Relaxed crystal structures

Ba2Rh5B4 (Fmmm), relaxed in r2SCAN:
{"group": "Fmmm", "cell": {"a": 5.618, "b": 10.44, "c": 11.288}, "sites": [["Ba", "8i", 0, 0, 0.3548], ["Rh", "4a", 0, 0, 0], ["Rh", "8e", 0.25, 0.25, 0], ["Rh", "8f", 0.25, 0.25, 0.25], ["B", "16m", 0, 0.1692, 0.1257]]}

Sr2Fe2Rh3B4 (Fmmm), relaxed in r2SCAN:
{"group": "Fmmm", "cell": {"a": 5.451, "b": 10.056, "c": 10.944}, "sites": [["Sr", "8i", 0, 0, 0.3544], ["Rh", "4a", 0, 0, 0], ["Rh", "8e", 0.25, 0.25, 0], ["Fe", "8f", 0.25, 0.25, 0.25], ["B", "16m", 0, 0.1702, 0.1331]]}

Ba2FeRh4B4 (Fmmm), relaxed in r2SCAN:
{"group": "Fmmm", "cell": {"a": 5.644, "b": 10.315, "c": 11.326}, "sites": [["Ba", "8i", 0, 0, 0.3542], ["Fe", "4a", 0, 0, 0], ["Rh", "8e", 0.25, 0.25, 0], ["Rh", "8f", 0.25, 0.25, 0.25], ["B", "16m", 0, 0.1679, 0.1256]]}

Ca2FeRh4B4 (Fmmm), relaxed in r2SCAN:
{"group": "Fmmm", "cell": {"a": 5.5, "b": 9.418, "c": 11.251}, "sites": [["Ca", "8i", 0, 0, 0.3569], ["Fe", "4a", 0, 0, 0], ["Rh", "8e", 0.25, 0.25, 0], ["Rh", "8f", 0.25, 0.25, 0.25], ["B", "16m", 0, 0.1569, 0.1302]]}

Ca2FeRh4B4 (Fmmm), relaxed in PBEsol:
{"group": "Fmmm", "cell": {"a": 5.438, "b": 9.325, "c": 11.159}, "sites": [["Ca", "8i", 0, 0, 0.3587], ["Fe", "4a", 0, 0, 0], ["Rh", "8e", 0.25, 0.25, 0], ["Rh", "8f", 0.25, 0.25, 0.25], ["B", "16m", 0, 0.1519, 0.1305]]}

Ca2CoRh4B4 (Fmmm), relaxed in r2SCAN:
{"group": "Fmmm", "cell": {"a": 5.451, "b": 9.355, "c": 11.16}, "sites": [["Ca", "8i", 0, 0, 0.36], ["Co", "4a", 0, 0, 0], ["Rh", "8e", 0.25, 0.25, 0], ["Rh", "8f", 0.25, 0.25, 0.25], ["B", "16m", 0, 0.1512, 0.1289]]}

La2FeRh4B4 (Fmmm), relaxed in PBEsol:
{"group": "Fmmm", "cell": {"a": 5.446, "b": 9.674, "c": 11.201}, "sites": [["La", "8i", 0, 0, 0.3603], ["Fe", "4a", 0, 0, 0], ["Rh", "8e", 0.25, 0.25, 0], ["Rh", "8f", 0.25, 0.25, 0.25], ["B", "16m", 0, 0.1529, 0.1269]]}

La2MnRh4B4 (Fmmm), relaxed in r2SCAN:
{"group": "Fmmm", "cell": {"a": 5.532, "b": 9.96, "c": 11.306}, "sites": [["La", "8i", 0, 0, 0.3556], ["Mn", "4a", 0, 0, 0], ["Rh", "8e", 0.25, 0.25, 0], ["Rh", "8f", 0.25, 0.25, 0.25], ["B", "16m", 0, 0.16, 0.1282]]}

Na2CoRh4B4 (Fmmm), relaxed in r2SCAN:
{"group": "Fmmm", "cell": {"a": 5.489, "b": 9.218, "c": 11.085}, "sites": [["Na", "8i", 0, 0, 0.362], ["Co", "4a", 0, 0, 0], ["Rh", "8e", 0.25, 0.25, 0], ["Rh", "8f", 0.25, 0.25, 0.25], ["B", "16m", 0, 0.158, 0.1319]]}

Y2MnRh4B4 (Fmmm), relaxed in r2SCAN:
{"group": "Fmmm", "cell": {"a": 5.438, "b": 9.474, "c": 11.298}, "sites": [["Y", "8i", 0, 0, 0.3569], ["Mn", "4a", 0, 0, 0], ["Rh", "8e", 0.25, 0.25, 0], ["Rh", "8f", 0.25, 0.25, 0.25], ["B", "16m", 0, 0.1516, 0.132]]}
